Relaxed point defects in Zr5Si4 (P63/mcm)

Each is one defect in a periodic cell, named by the atoms that it adds and removes. Nearby atoms may have rearranged, and its site needn't be the most stable one. Unless it was free, the lattice is the bulk crystal's, which may come from another functional.

One interstitial O atom (OSi24Zr30), relaxed in r2SCAN with the lattice free:
55
Lattice="8.2455 -0.0533 5.677 -4.1674 7.158 5.6751 -4.0779 -7.1088 5.6784" pbc="T T T"
Si -0.039 0.045 2.826
Zr -2.981 -5.226 4.194
Si -1.619 -2.811 4.257
Zr 1.097 -1.907 4.255
Zr -2.248 0.018 4.278
Si 3.246 -0.047 4.287
Zr 6.024 -0.042 4.269
Si -1.661 2.838 4.258
Zr -3.1 5.275 4.288
Zr 1.094 1.847 4.359
Si -4.102 -7.046 5.728
Zr 4.116 -2.41 5.677
Zr 4.105 2.341 5.704
Zr -0.041 4.726 5.698
Si -0.062 -0.06 5.763
Si -2.129 -4.671 7.121
O -3.301 -3.448 7.085
Si 1.608 -2.813 7.089
Zr -1.219 -2.018 7.092
Si -3.267 0.046 7.094
Zr 2.216 -0.026 7.09
Si 4.993 -0.024 7.104
Zr -1.155 1.944 7.093
Si 1.58 2.774 7.116
Si -2.556 4.316 7.101
Zr -1.959 7.018 7.119
Si -0.052 -0.042 8.429
Zr 4.117 -2.412 8.494
Zr -4.162 2.391 8.495
Zr 4.095 2.359 8.516
Zr -0.036 4.744 8.525
Zr 0.071 -4.783 8.559
Zr -4.25 -2.237 8.57
Si -1.633 -2.845 9.926
Zr 1.072 -1.904 9.915
Zr -2.241 -0.007 9.907
Si 3.203 0.011 9.881
Zr 1.053 1.885 9.909
Si -1.656 2.815 9.916
Si 2.448 4.305 9.948
Si 2.528 -4.324 9.964
Si -5.028 0.037 9.969
Zr 4.002 -2.266 11.293
Zr 4.082 2.349 11.343
Zr -4.109 2.383 11.326
Si -0.046 -0.004 11.363
Si 1.584 2.801 12.744
Zr 3.051 -5.124 12.79
Si 1.565 -2.772 12.771
Zr -1.133 -1.933 12.765
Si -3.236 -0.01 12.77
Zr 2.177 0.015 12.76
Zr -1.139 1.937 12.762
Zr 2.97 5.206 12.783
Si -0.041 -0.008 14.158
